Relaxed point defects in Ba2Ti11O24 (P1)

Each is one defect in a periodic cell, named by the atoms that it adds and removes. Nearby atoms may have rearranged, and its site needn't be the most stable one. Unless it was free, the lattice is the bulk crystal's, which may come from another functional.

One O vacancy (Ba4O47Ti22, charge +2), loosely relaxed in r2SCAN:
73
Lattice="-6.657 7.2269 -0.0258 -5.2734 1.6055 8.5204 7.6275 7.5773 -0.0355" pbc="T T T"
Ti -0.96 3.538 0.013
Ti -0.538 11.018 0.027
O -4.263 5.397 0.107
O 2.891 5.465 0.09
Ba 0.536 7.287 0.078
O -1.626 9.459 0.452
O -2.059 1.959 0.568
Ti 2.384 11.578 0.675
Ti 2.011 4.024 0.786
O -3.716 8.238 1.227
O 3.411 8.419 1.261
O -1.011 12.185 1.34
O 0.413 2.904 1.362
O -1.467 4.665 1.369
O 0.832 10.393 1.363
O -4.078 3.437 2.217
O 1.196 5.267 2.215
Ti -2.331 9.061 2.237
Ti 4.582 9.538 2.194
O -3.518 10.756 2.211
O 1.647 12.772 2.202
O -1.173 7.616 2.528
Ti -0.365 4.144 2.738
Ti 0.065 11.629 2.729
O -1.479 2.635 3.332
O -3.523 6.105 3.28
O -3.03 13.473 3.251
O -1.044 10.191 3.389
Ti -4.093 12.02 3.534
Ti -4.643 4.724 3.61
Ba -5.632 8.132 3.723
Ba 1.414 8.277 3.683
O 4.176 8.754 3.89
O -3.043 8.655 4.018
Ti -2.019 6.852 4.07
O -0.837 5.368 4.19
O -5.655 10.792 4.163
O 1.444 11.016 4.151
O -0.366 12.891 4.152
Ti -1.722 14.185 4.35
O -3.521 3.853 5.01
O -3.023 11.267 5.04
Ti -2.287 2.385 5.143
O -5.364 5.719 5.124
Ti -1.819 9.742 5.118
O -4.87 13.067 5.105
O -8.019 7.839 5.224
O -0.85 8.051 5.239
Ti -6.338 11.843 5.615
Ti 0.796 11.996 5.651
O -2.783 6.514 5.91
O -2.372 13.927 5.992
O -7.635 10.546 6.102
O -0.517 10.755 6.158
Ti -3.968 5.2 6.435
Ti -3.572 12.404 6.465
O -9.581 9.06 6.878
O -2.46 9.226 6.932
O -5.56 3.92 6.997
O -5.058 11.313 7.005
O -7.4 5.743 7.098
O -0.256 5.915 7.056
Ti -1.376 7.453 7.118
Ti -8.441 7.333 7.162
O -2.87 4.43 7.839
O -4.743 6.209 7.915
O -7.257 8.518 7.884
O -0.15 8.645 7.893
O -2.388 11.874 7.889
O -4.291 13.651 7.894
Ti -8.323 10.088 8.04
Ti -1.175 10.183 8.041
Ba -11.825 8.794 8.408

One Ba vacancy (Ba3O48Ti22, charge -2), loosely relaxed in r2SCAN:
73
Lattice="-6.657 7.2269 -0.0258 -5.2734 1.6055 8.5204 7.6275 7.5773 -0.0355" pbc="T T T"
Ti -0.996 3.627 0.006
Ba 0.507 7.328 -0.01
Ti -0.505 10.97 -0.006
O -4.241 5.302 0.102
O 2.913 5.495 0.07
O -2.137 2.087 0.494
Ba -6.491 7.291 0.509
O -1.635 9.445 0.45
Ti 2.475 11.44 0.741
Ti 1.995 4.084 0.758
O -3.733 8.201 1.188
O 3.369 8.41 1.202
O 0.375 2.947 1.339
O 0.858 10.308 1.343
O -0.971 12.122 1.34
O -1.412 4.753 1.369
O -4.061 3.352 2.24
O 1.224 5.298 2.208
Ti -2.434 9.016 2.238
Ti 4.71 9.248 2.22
O -3.52 10.765 2.172
O 1.667 12.664 2.184
O -1.187 7.619 2.506
O -0.801 15.012 2.452
Ti 0.074 11.56 2.744
Ti -0.358 4.091 2.763
O -3.407 5.975 3.245
O -3.017 13.456 3.28
O -1.605 2.81 3.385
O -1.062 10.168 3.376
Ti -4.082 12.013 3.526
Ti -4.609 4.691 3.575
Ba 1.42 8.245 3.678
O -3.035 8.636 4.017
O 4.044 8.843 4.002
Ti -1.484 14.275 4.029
Ti -2.01 6.84 4.066
O -5.659 10.825 4.146
O -0.781 5.418 4.191
O 1.457 10.942 4.156
O -0.343 12.789 4.174
O -3.044 11.274 5.041
Ti -2.348 2.365 5.13
O -3.54 3.867 5.075
O -5.344 5.661 5.111
Ti -1.897 9.758 5.099
O -4.87 13.109 5.093
O -8.07 7.892 5.236
O -0.828 8.061 5.245
Ti -6.302 11.785 5.621
Ti 0.847 11.955 5.658
O -2.742 6.507 5.912
O -2.306 13.923 5.892
O -7.675 10.59 6.118
O -0.52 10.747 6.129
Ti -3.98 5.223 6.405
Ti -3.51 12.644 6.408
O -9.636 9.072 6.937
O -2.459 9.227 6.914
O -5.553 3.935 7.047
O -7.393 5.773 7.05
O -5.064 11.331 6.995
O -0.227 5.936 7.064
Ti -8.534 7.315 7.095
Ti -1.309 7.487 7.101
O -7.298 8.501 7.847
O -2.397 11.855 7.824
O -2.881 4.459 7.865
O -4.747 6.27 7.896
O -0.121 8.694 7.893
O -4.265 13.649 7.903
Ti -8.34 10.071 7.989
Ti -1.175 10.244 7.999

One Ti vacancy (Ba4O48Ti21, charge -4), loosely relaxed in r2SCAN:
73
Lattice="-6.657 7.2269 -0.0258 -5.2734 1.6055 8.5204 7.6275 7.5773 -0.0355" pbc="T T T"
Ti -0.494 10.949 -0.024
Ti -0.837 3.537 0.064
O -4.241 5.312 0.097
O 2.84 5.627 0.085
Ba 0.97 14.694 0.07
Ba 0.51 7.064 0.213
O 5.469 9.646 0.429
O -1.65 9.435 0.46
Ti 2.489 11.452 0.732
O -3.782 8.224 1.245
O -1.347 4.803 1.316
O 3.398 8.416 1.259
O -0.931 12.124 1.328
O 0.887 10.311 1.367
O 0.227 2.817 1.456
O -4.018 3.375 2.231
Ti -2.456 9.155 2.213
Ti 4.789 9.271 2.208
O 1.687 12.719 2.193
O -3.435 10.731 2.345
O 1.104 5.489 2.435
O -1.185 7.632 2.529
O -0.686 15.049 2.48
Ti -0.289 4.196 2.698
Ti 0.122 11.555 2.735
O -3.492 6.077 3.281
O -3.005 13.486 3.253
O -1.572 2.815 3.426
O -1.013 10.172 3.384
Ti -4.119 12.008 3.409
Ti -4.57 4.668 3.607
Ba -5.72 8.114 3.695
Ba 1.422 8.232 3.676
O -3.075 8.648 4.029
O 4.075 8.831 4
Ti -1.541 14.255 4.043
Ti -1.957 6.89 4.053
O -5.637 10.792 4.15
O 1.478 10.955 4.153
O -0.336 12.811 4.159
O -0.861 5.375 4.265
O -3.533 3.87 5.05
O -3.033 11.292 5.041
Ti -2.346 2.394 5.134
O -5.381 5.69 5.078
Ti -1.842 9.752 5.12
O -4.887 13.124 5.129
O -7.987 7.877 5.225
O -0.838 8.093 5.191
Ti -6.328 11.83 5.655
Ti 0.843 12.006 5.678
O -2.782 6.551 5.914
O -2.303 13.929 5.869
O -7.602 10.51 6.105
O -0.516 10.754 6.123
Ti -3.504 12.591 6.355
Ti -3.918 5.227 6.548
O -9.631 9.015 6.905
O -2.498 9.262 6.902
O -5.544 3.881 7.027
O -5.06 11.328 7.003
O -7.42 5.715 7.053
O -0.259 5.889 7.098
Ti -8.46 7.293 7.109
Ti -1.505 7.42 7.221
O -2.84 4.337 7.695
O -4.888 6.274 7.74
O -2.396 11.87 7.837
O -7.298 8.487 7.855
O -0.147 8.71 7.875
O -4.269 13.648 7.9
Ti -8.416 10.109 8.022
Ti -1.203 10.205 8.021

One Ti vacancy (Ba4O48Ti21, charge -3, atomic moments summing to 0.8 μB), loosely relaxed in r2SCAN:
73
Lattice="-6.657 7.2269 -0.0258 -5.2734 1.6055 8.5204 7.6275 7.5773 -0.0355" pbc="T T T"
O 2.816 5.581 0.05
Ti -0.485 10.93 -0.005
Ti -0.828 3.532 0.061
O -4.242 5.313 0.093
Ba 0.96 14.701 0.06
Ba 0.444 7.095 0.192
O 5.463 9.626 0.418
O -1.646 9.424 0.46
Ti 2.485 11.478 0.749
O -1.348 4.799 1.315
O -3.788 8.231 1.253
O 3.389 8.413 1.26
O -0.947 12.104 1.334
O 0.877 10.308 1.356
O 0.208 2.827 1.457
O -4.02 3.372 2.227
Ti -2.461 9.156 2.219
Ti 4.823 9.284 2.215
O 1.681 12.71 2.188
O 1.103 5.498 2.427
O -3.421 10.729 2.359
O -1.184 7.625 2.54
O -0.688 15.043 2.478
Ti -0.298 4.218 2.707
Ti 0.113 11.563 2.744
O -3.006 13.486 3.244
O -3.502 6.072 3.28
O -1.578 2.814 3.419
O -0.999 10.159 3.398
Ti -4.123 12.013 3.399
Ti -4.576 4.643 3.625
Ba -5.708 8.115 3.709
Ba 1.434 8.239 3.671
Ti -1.985 6.874 4.033
O -3.057 8.649 4.042
O 4.081 8.829 3.992
Ti -1.547 14.256 4.042
O -5.629 10.789 4.147
O 1.479 10.956 4.151
O -0.341 12.805 4.171
O -0.867 5.374 4.269
O -3.523 3.871 5.046
O -3.016 11.303 5.05
Ti -2.351 2.381 5.14
O -5.38 5.686 5.083
Ti -1.863 9.807 5.119
O -4.883 13.118 5.118
O -7.989 7.874 5.224
O -0.823 8.06 5.242
Ti -6.319 11.791 5.642
Ti 0.847 12.004 5.685
O -2.772 6.562 5.926
O -2.304 13.934 5.873
O -7.602 10.505 6.105
O -0.488 10.724 6.144
Ti -3.529 12.627 6.36
Ti -3.909 5.232 6.552
O -9.64 9.024 6.906
O -2.483 9.266 6.886
O -5.526 3.9 7.035
O -7.411 5.718 7.049
O -5.06 11.326 7.001
O -0.243 5.906 7.071
Ti -8.459 7.293 7.103
Ti -1.355 7.451 7.055
O -2.824 4.354 7.695
O -4.845 6.285 7.773
O -2.4 11.867 7.84
O -7.31 8.488 7.857
O -0.214 8.638 7.929
O -4.276 13.651 7.899
Ti -8.427 10.11 8.028
Ti -1.276 10.253 8.041

One interstitial O atom (Ba4O49Ti22, charge -2), loosely relaxed in r2SCAN:
75
Lattice="-6.657 7.2269 -0.0258 -5.2734 1.6055 8.5204 7.6275 7.5773 -0.0355" pbc="T T T"
Ti -1.034 3.621 -0.007
Ti -0.486 10.969 -0.009
Ba 0.984 14.671 -0.009
O -4.294 5.36 0.062
O 2.855 5.545 0.114
Ba 0.472 7.345 0.113
O 5.482 9.652 0.435
O -1.636 9.453 0.462
Ti 2.476 11.487 0.733
Ti 1.981 4.062 0.759
O -3.763 8.262 1.241
O 3.362 8.456 1.257
O 0.86 10.342 1.271
O -0.975 12.142 1.285
O -1.436 4.793 1.394
O 0.41 2.982 1.452
O -3.977 3.446 2.187
Ti -2.376 9.084 2.238
Ti 4.778 9.282 2.223
O -3.536 10.797 2.197
O 1.685 12.743 2.163
O 1.193 5.358 2.263
O -1.223 7.634 2.524
O -0.701 15.086 2.466
Ti 0.065 11.628 2.744
Ti -0.389 4.217 2.754
O -3.546 6.122 3.312
O 3.613 6.272 3.291
O -1.553 2.821 3.42
O -1.078 10.199 3.372
Ti -4.1 12.045 3.535
Ti -4.616 4.672 3.553
Ba -5.757 8.097 3.661
Ba 1.456 8.174 3.664
O 1.521 10.879 3.893
O -3.105 8.69 4.008
O 4.083 8.868 3.98
O -0.382 12.851 4.024
Ti -1.512 14.267 4.037
Ti -2.036 6.883 4.098
O -0.831 5.45 4.225
O -5.665 10.803 4.175
O -3.05 11.299 5.031
O -3.586 3.865 5.086
O -5.395 5.549 5.145
Ti -1.891 9.791 5.125
O -4.881 13.102 5.095
Ti -2.393 2.399 5.151
O -8.005 7.904 5.232
O -0.915 8.082 5.244
Ti -6.326 11.81 5.667
Ti 1.269 10.933 5.762
O -2.822 6.575 5.928
O -2.277 13.937 5.872
O 1.741 9.294 5.982
O -7.684 10.602 6.122
O -0.559 10.767 6.139
Ti -4.071 5.291 6.429
Ti -3.501 12.658 6.388
O -9.618 9.106 6.925
O -2.533 9.273 6.918
O -5.076 11.321 6.98
O -0.263 5.956 7.052
Ti -8.48 7.304 7.098
Ti -1.391 7.481 7.135
O -7.397 5.836 7.196
O -5.37 3.96 7.286
O -2.401 11.887 7.819
O -4.28 13.654 7.847
O -2.822 4.531 7.874
O -4.76 6.314 7.939
O -7.293 8.55 7.87
O -0.249 8.688 7.948
Ti -8.377 10.085 8.018
Ti -1.264 10.253 8.043

One interstitial Ba atom (Ba5O48Ti22, charge +2), loosely relaxed in r2SCAN:
75
Lattice="-6.657 7.2269 -0.0258 -5.2734 1.6055 8.5204 7.6275 7.5773 -0.0355" pbc="T T T"
Ti -0.985 3.598 0.036
Ti -0.453 10.933 -0.002
O -4.231 5.361 0.092
O 2.869 5.505 0.141
O 5.495 9.638 0.43
O -1.588 9.428 0.472
Ba 0.488 7.225 0.696
Ti 2.483 11.514 0.748
Ti 2.016 4.02 0.765
O -3.708 8.224 1.198
O 3.359 8.415 1.251
O -0.969 12.117 1.318
O 0.395 2.906 1.358
O -1.376 4.769 1.376
O 0.875 10.338 1.352
O -4.013 3.366 2.22
Ti -2.382 9.084 2.238
Ti 4.785 9.223 2.196
O -3.514 10.757 2.201
O 1.687 12.702 2.178
O 1.22 5.258 2.266
O -0.767 14.983 2.441
O -1.211 7.647 2.585
Ti 0.1 11.62 2.692
Ti -0.345 4.131 2.787
Ba -5.738 7.753 2.887
O -3.517 6.042 3.257
O -3.02 13.446 3.284
O -1.524 2.757 3.363
O -1.043 10.191 3.383
Ti -4.531 4.539 3.609
Ti -4.081 11.984 3.563
Ba 1.497 8.34 3.881
O -3.127 8.654 4.001
O 4.121 8.838 4.025
Ti -1.558 14.261 4.044
Ti -2.099 6.866 4.084
O -0.842 5.418 4.206
O -5.661 10.781 4.185
O 1.51 10.997 4.174
O -0.313 12.831 4.165
Ti -2.236 2.351 5.122
O -3.474 3.887 5.075
O -5.342 5.75 5.106
Ti -1.735 9.802 5.108
O -3.066 11.236 5.07
O -4.872 13.126 5.09
O -7.905 7.905 5.209
O -0.881 8.084 5.256
Ti -6.38 12 5.645
Ti 0.833 12.065 5.624
O -2.849 6.597 5.92
Ba -5.105 8.809 5.949
O -2.278 13.954 5.896
O -7.566 10.561 6.122
O -0.49 10.764 6.137
Ti -3.487 12.602 6.412
Ti -3.994 5.195 6.451
O -9.543 9.068 6.893
O -2.54 9.25 6.929
O -5.526 3.972 7.001
O -5.068 11.346 6.977
O -7.363 5.788 7.068
O -0.268 5.959 7.081
Ti -8.496 7.308 7.104
Ti -1.433 7.5 7.143
O -2.828 4.469 7.839
O -7.198 8.513 7.841
O -2.378 11.897 7.831
O -4.737 6.28 7.922
O -0.233 8.694 7.876
O -4.256 13.647 7.877
Ti -8.273 10.069 8.003
Ti -1.287 10.265 8.046
Ba 2.292 9.081 8.106

One interstitial Ti atom (Ba4O48Ti23, charge +4), loosely relaxed in r2SCAN:
75
Lattice="-6.657 7.2269 -0.0258 -5.2734 1.6055 8.5204 7.6275 7.5773 -0.0355" pbc="T T T"
Ti -0.998 3.598 -0.001
Ba -6.559 7.216 -0.022
Ba 0.488 7.31 0.044
O -4.235 5.321 0.102
O 3.037 5.519 0.27
O 5.49 9.647 0.445
O -1.617 9.453 0.45
Ti 1.934 3.915 0.814
Ti 2.441 11.521 0.759
O -3.725 8.243 1.223
O 3.434 8.226 1.22
Ti 4.319 6.452 1.327
O 0.801 10.389 1.347
O -1.019 12.222 1.344
O 0.401 2.904 1.378
O -1.451 4.731 1.363
O 1.189 5.256 2.237
Ti -2.337 9.053 2.206
Ti 4.818 9.349 2.244
O -3.543 10.731 2.236
O 3.555 10.868 2.189
O 1.698 12.701 2.207
O 5.721 7.624 2.366
O -1.185 7.605 2.521
Ti -0.395 4.223 2.753
Ti 0.125 11.573 2.781
O 3.656 6.181 3.134
O -3.495 6.044 3.268
O -1.514 2.703 3.359
O -1.044 10.187 3.375
Ti -4.565 4.606 3.578
Ti -4.167 11.919 3.592
Ba -5.669 8.072 3.682
Ba 1.436 8.283 3.715
Ti -2.041 6.856 4.027
O -3.03 8.647 4.029
O 4.103 8.83 4.007
O 1.458 10.987 4.147
O -0.832 5.393 4.221
O -5.665 10.788 4.177
O -0.344 12.823 4.188
Ti -1.527 14.3 4.179
O -3.498 3.878 5.06
O -5.338 5.685 5.112
Ti -1.873 9.785 5.086
O -3.021 11.292 5.055
O -4.851 13.09 5.067
Ti -2.356 2.381 5.162
O -7.987 7.857 5.203
O -0.814 8.057 5.259
Ti 0.84 12.017 5.647
Ti -6.371 11.822 5.653
O -2.784 6.556 5.942
O -2.317 13.932 5.886
O -7.642 10.562 6.129
O -0.47 10.71 6.162
Ti -3.998 5.206 6.449
Ti -3.547 12.627 6.412
O -9.594 9.049 6.896
O -2.448 9.234 6.901
O -5.526 3.966 7.029
Ti -1.4 7.457 6.952
O -5.077 11.383 7.017
O -7.38 5.76 7.06
O -0.257 5.956 7.068
Ti -8.493 7.312 7.14
O -2.845 4.469 7.855
O -7.292 8.495 7.878
Ti -1.231 10.36 7.919
O -2.424 11.835 7.878
O -4.267 13.669 7.893
O -4.69 6.24 7.961
Ti -8.316 10.06 8.022
O -0.234 8.617 8.08
Ti -5.749 12.555 8.474

One interstitial Ti atom (Ba4O48Ti23, charge +3, atomic moments summing to 0.9 μB), loosely relaxed in r2SCAN:
75
Lattice="-6.657 7.2269 -0.0258 -5.2734 1.6055 8.5204 7.6275 7.5773 -0.0355" pbc="T T T"
Ti -0.997 3.59 0
Ba -6.551 7.229 -0.018
Ba 0.489 7.31 0.047
Ti -0.479 10.949 -0.038
O -4.225 5.32 0.101
O 3.044 5.513 0.261
O -1.623 9.447 0.441
O 5.506 9.643 0.434
Ti 1.935 3.931 0.807
Ti 2.443 11.528 0.757
O -3.736 8.244 1.229
O 3.416 8.212 1.228
Ti 4.33 6.459 1.332
O 0.806 10.383 1.35
O -1.026 12.21 1.348
O 0.403 2.906 1.374
O -1.449 4.726 1.364
O 1.188 5.261 2.237
Ti -2.332 9.062 2.211
Ti 4.801 9.347 2.24
O -3.548 10.734 2.234
O 3.55 10.876 2.191
O 1.69 12.712 2.204
O 5.728 7.617 2.362
O -1.177 7.612 2.52
Ti -0.399 4.217 2.762
Ti 0.127 11.569 2.785
O 3.652 6.178 3.142
O -3.491 6.044 3.26
O -1.506 2.706 3.362
O -1.05 10.188 3.379
Ti -4.566 4.609 3.578
Ti -4.167 11.929 3.595
Ba -5.668 8.082 3.657
Ba 1.436 8.277 3.688
Ti -2.046 6.863 4.027
O -3.037 8.637 4.035
O 4.088 8.815 4.028
O 1.46 10.981 4.148
O -0.83 5.397 4.22
O -5.665 10.787 4.18
O -0.345 12.819 4.188
Ti -1.532 14.298 4.177
O -3.498 3.886 5.055
O -5.339 5.689 5.107
Ti -1.873 9.787 5.095
O -3.023 11.295 5.056
O -4.853 13.096 5.072
Ti -2.359 2.375 5.151
O -7.976 7.855 5.196
O -0.807 8.061 5.258
Ti 0.835 12.012 5.649
Ti -6.377 11.817 5.657
O -2.771 6.548 5.942
O -2.307 13.927 5.893
O -7.647 10.567 6.134
O -0.477 10.721 6.16
Ti -3.994 5.211 6.445
Ti -3.547 12.625 6.417
O -9.599 9.04 6.893
O -2.458 9.225 6.908
O -5.523 3.961 7.023
Ti -1.386 7.464 6.956
O -5.074 11.382 7.016
O -7.374 5.761 7.056
O -0.254 5.95 7.07
Ti -8.489 7.311 7.132
O -2.852 4.467 7.856
O -7.287 8.495 7.874
Ti -1.232 10.361 7.938
O -2.429 11.841 7.88
O -4.271 13.676 7.899
O -4.693 6.248 7.953
Ti -8.324 10.056 8.028
O -0.22 8.614 8.073

O in place of one Ba atom (Ba3O49Ti22, charge +2), loosely relaxed in r2SCAN:
74
Lattice="-6.657 7.2269 -0.0258 -5.2734 1.6055 8.5204 7.6275 7.5773 -0.0355" pbc="T T T"
Ti -0.906 3.582 0.034
Ti -0.522 10.993 0.024
O -4.098 5.349 0.12
O 2.974 5.511 0.122
Ba 0.529 7.332 0.113
O -1.605 9.446 0.439
O -2.216 2.206 0.488
Ti 2.354 11.788 0.734
Ti 2.033 4.084 0.791
O 6.173 6.999 0.858
O 3.379 8.452 1.228
O -3.641 8.23 1.281
O 0.423 2.972 1.38
O -1.383 4.777 1.353
O 0.836 10.391 1.375
O -1.058 12.08 1.409
O 5.967 7.729 1.946
O -4.098 3.413 2.216
O 1.257 5.293 2.244
Ti -2.276 9.092 2.212
Ti 4.597 9.512 2.191
O -3.494 10.748 2.219
O 1.67 12.76 2.252
O -1.114 7.636 2.536
Ti -0.356 4.201 2.742
Ti 0.131 11.552 2.759
O -1.495 2.714 3.31
O -3.461 6.051 3.254
Ba -5.617 8.046 3.285
O -2.988 13.442 3.267
O -1.007 10.175 3.455
Ti -4.056 11.981 3.553
Ti -4.571 4.657 3.655
Ba 1.469 8.279 3.849
O 4.196 8.761 3.905
Ti -1.999 6.867 4.008
O -3.003 8.644 4.026
O -0.8 5.402 4.217
O -5.639 10.791 4.165
O 1.478 10.991 4.176
O -0.33 12.846 4.186
Ti -1.652 14.176 4.302
O -3.488 3.832 5.033
Ti -2.232 2.328 5.133
O -5.309 5.689 5.121
Ti -1.83 9.751 5.136
O -3.015 11.259 5.104
O -4.85 13.086 5.092
O -7.95 7.851 5.152
O -0.833 8.044 5.291
Ti -6.331 11.791 5.618
Ti 0.808 12.023 5.653
O -2.793 6.47 5.896
O -2.305 13.919 5.959
O -7.634 10.577 6.124
O -0.464 10.73 6.206
Ti -4.036 5.043 6.493
Ti -3.624 12.57 6.45
O -9.515 9.035 6.852
O -5.525 3.977 7.024
Ti -1.565 7.276 6.956
O -2.306 9.193 7.018
O -5.055 11.357 7.009
O -7.329 5.78 7.053
O -0.229 5.964 7.072
Ti -8.391 7.35 7.121
O -2.815 4.458 7.878
O -4.669 6.244 7.921
O -7.23 8.531 7.873
O -2.428 11.942 7.891
O -4.288 13.679 7.909
Ti -8.385 10.038 8.039
Ti -1.332 10.507 8.019
O 0.174 8.86 8.35

O in place of one Ba atom (Ba3O49Ti22, charge -2), loosely relaxed in r2SCAN:
74
Lattice="-6.657 7.2269 -0.0258 -5.2734 1.6055 8.5204 7.6275 7.5773 -0.0355" pbc="T T T"
Ti -0.951 3.626 0.032
Ba 0.548 7.343 0.018
Ti -0.461 10.958 -0.009
O -4.217 5.298 0.125
O 2.943 5.508 0.087
Ba -6.399 7.27 0.41
O -2.092 2.069 0.519
O -1.596 9.444 0.461
Ti 2.027 4.095 0.781
Ti 2.511 11.419 0.755
O -3.709 8.207 1.205
O 3.334 8.477 1.18
O 0.403 2.968 1.361
O -1.39 4.772 1.366
O 0.904 10.291 1.355
O -0.948 12.065 1.354
O 5.433 7.359 2.125
O 1.253 5.325 2.223
Ti -2.413 9.028 2.247
Ti 4.794 9.285 2.238
O -3.487 10.774 2.185
O 1.713 12.648 2.19
O -4.011 3.325 2.256
O -1.166 7.627 2.518
Ti 0.128 11.534 2.743
Ti -0.328 4.142 2.771
O -7.824 7.818 2.762
O -3.364 5.96 3.264
O -1.622 2.946 3.437
O -1.033 10.17 3.389
O -3.028 13.455 3.366
Ti -4.056 12.016 3.549
Ti -4.58 4.692 3.594
Ba 1.467 8.225 3.684
O -3.002 8.639 4.021
O 4.137 8.824 3.987
Ti -1.971 6.858 4.081
Ti -1.429 14.291 4.085
O -0.727 5.451 4.217
O -5.642 10.835 4.163
O 1.487 10.935 4.179
O -0.296 12.814 4.155
O -3.542 3.855 5.113
O -5.313 5.664 5.122
Ti -1.856 9.766 5.119
O -3.023 11.27 5.063
O -4.851 13.123 5.13
Ti -2.312 2.393 5.164
O -8.034 7.917 5.322
O -0.797 8.074 5.255
Ti -6.262 11.803 5.633
Ti 0.874 11.958 5.678
O -2.715 6.507 5.924
O -2.242 13.918 5.875
O -7.648 10.609 6.146
O -0.5 10.767 6.127
Ti -3.953 5.241 6.428
Ti -3.483 12.652 6.417
O -2.439 9.231 6.926
O -9.6 9.081 6.971
O -5.022 11.327 7.005
O -5.531 3.939 7.062
O -7.358 5.768 7.075
O -0.199 5.938 7.088
Ti -8.472 7.325 7.138
Ti -1.276 7.499 7.11
O -2.344 11.885 7.805
O -2.854 4.475 7.887
O -4.716 6.281 7.91
O -7.262 8.52 7.888
O -0.098 8.703 7.873
O -4.227 13.653 7.914
Ti -8.303 10.099 8.013
Ti -1.184 10.248 8.029

O in place of one Ba atom (Ba3O49Ti22, charge -4), loosely relaxed in r2SCAN:
74
Lattice="-6.657 7.2269 -0.0258 -5.2734 1.6055 8.5204 7.6275 7.5773 -0.0355" pbc="T T T"
Ti -0.998 3.646 0.003
Ba 0.526 7.321 0.02
Ti -0.484 10.963 0.001
O -4.224 5.319 0.096
O 2.929 5.491 0.087
Ba -6.531 7.413 0.487
O -1.593 9.415 0.452
O 5.504 9.629 0.454
Ti 1.986 4.078 0.759
Ti 2.51 11.483 0.814
O -3.666 8.153 1.171
O 3.34 8.355 1.192
O 0.382 2.94 1.344
O -1.404 4.74 1.396
O 0.873 10.272 1.369
O -1.003 12.03 1.365
O 3.613 10.864 2.071
O 1.56 12.695 2.054
O 1.236 5.296 2.232
Ti -2.419 8.993 2.23
Ti 4.634 9.298 2.214
O -3.526 10.729 2.178
O 5.771 7.751 2.444
O -1.139 7.624 2.524
Ti -0.343 4.031 2.77
Ti 0.12 11.465 2.755
O -5.722 7.688 3.039
O -3.382 6.047 3.255
O -2.992 13.41 3.297
O -1.614 2.791 3.388
O -1.097 10.167 3.386
Ti -5.208 6.148 3.451
Ti -4.071 11.989 3.538
Ba 1.422 8.175 3.709
O -3.005 8.619 4.027
O 4.023 8.833 4.011
Ti -1.44 14.281 3.993
Ti -1.981 6.8 4.082
O -0.228 12.823 4.135
O -0.762 5.38 4.201
O -5.648 10.797 4.153
O 1.354 10.832 4.208
Ti -2.387 2.378 5.12
Ti -1.907 9.732 5.123
O -3.047 11.245 5.057
O -4.861 13.087 5.099
O -3.487 3.827 5.245
O -8.077 7.865 5.239
O -5.412 5.782 5.294
O -0.797 8.065 5.265
Ti -6.28 11.755 5.631
Ti 0.88 11.885 5.622
O -2.716 6.5 5.929
O -2.288 13.884 5.893
O -7.634 10.556 6.123
O -0.55 10.768 6.155
Ti -3.941 5.163 6.389
Ti -3.496 12.631 6.45
O -2.467 9.204 6.924
O -9.602 9.044 6.96
O -5.052 11.29 7
O -5.541 3.926 7.058
O -7.418 5.736 7.097
O -0.225 5.911 7.073
Ti -8.523 7.286 7.074
Ti -1.297 7.475 7.108
O -7.257 8.475 7.832
O -2.407 11.84 7.844
O -2.852 4.452 7.903
O -4.734 6.27 7.948
O -0.124 8.685 7.888
O -4.283 13.64 7.881
Ti -8.292 10.04 7.974
Ti -1.18 10.254 8.014

O in place of one Ba atom (Ba3O49Ti22, charge +1, atomic moments summing to 0.9 μB), loosely relaxed in r2SCAN:
74
Lattice="-6.657 7.2269 -0.0258 -5.2734 1.6055 8.5204 7.6275 7.5773 -0.0355" pbc="T T T"
Ti -0.929 3.587 0.035
Ti -0.512 10.995 0.025
O -4.094 5.327 0.096
O 2.959 5.497 0.128
Ba 0.53 7.333 0.108
O -1.6 9.433 0.439
O -2.239 2.245 0.486
Ti 2.383 11.753 0.74
Ti 2.015 4.075 0.792
O 6.255 7.126 0.864
O 3.347 8.474 1.237
O -1.382 4.8 1.348
O -3.638 8.216 1.278
O 0.404 2.976 1.383
O 0.858 10.381 1.371
O -1.064 12.021 1.417
O 5.947 7.788 2.059
O -4.073 3.416 2.225
O 1.251 5.294 2.248
Ti -2.277 9.09 2.213
Ti 4.613 9.465 2.182
O -3.513 10.73 2.223
O 1.683 12.742 2.247
O -1.117 7.632 2.541
Ti -0.371 4.218 2.746
Ti 0.126 11.553 2.74
Ba -5.666 8.023 3.213
O -1.511 2.754 3.331
O -3.458 6.048 3.267
O -3.003 13.432 3.26
O -1 10.163 3.458
Ti -4.564 4.637 3.648
Ti -4.066 11.97 3.562
Ba 1.461 8.268 3.846
O 4.175 8.776 3.922
Ti -2.007 6.872 4.026
O -3.007 8.639 4.028
O -0.794 5.413 4.226
O -5.648 10.788 4.164
O 1.492 10.98 4.183
O -0.322 12.839 4.176
Ti -1.636 14.182 4.228
O -3.491 3.838 5.049
Ti -2.233 2.335 5.123
O -5.306 5.688 5.12
O -7.947 7.861 5.136
Ti -1.825 9.751 5.141
O -3.018 11.251 5.096
O -4.85 13.084 5.092
O -0.828 8.046 5.301
Ti -6.316 11.787 5.629
Ti 0.809 12.015 5.643
O -2.776 6.476 5.919
O -2.291 13.913 5.906
O -7.638 10.583 6.129
O -0.475 10.742 6.196
Ti -4.047 5.059 6.494
Ti -3.601 12.582 6.454
O -9.515 9.033 6.852
O -5.53 3.982 7.026
O -7.325 5.789 7.037
Ti -1.545 7.287 6.985
O -2.312 9.19 7.021
O -5.043 11.346 7.003
O -0.223 5.958 7.076
Ti -8.401 7.346 7.092
O -2.828 4.451 7.886
O -4.677 6.25 7.923
O -7.233 8.524 7.858
O -2.418 11.93 7.871
O -4.27 13.669 7.909
Ti -8.385 10.036 8.036
Ti -1.31 10.478 8.037
O 0.145 8.876 8.375
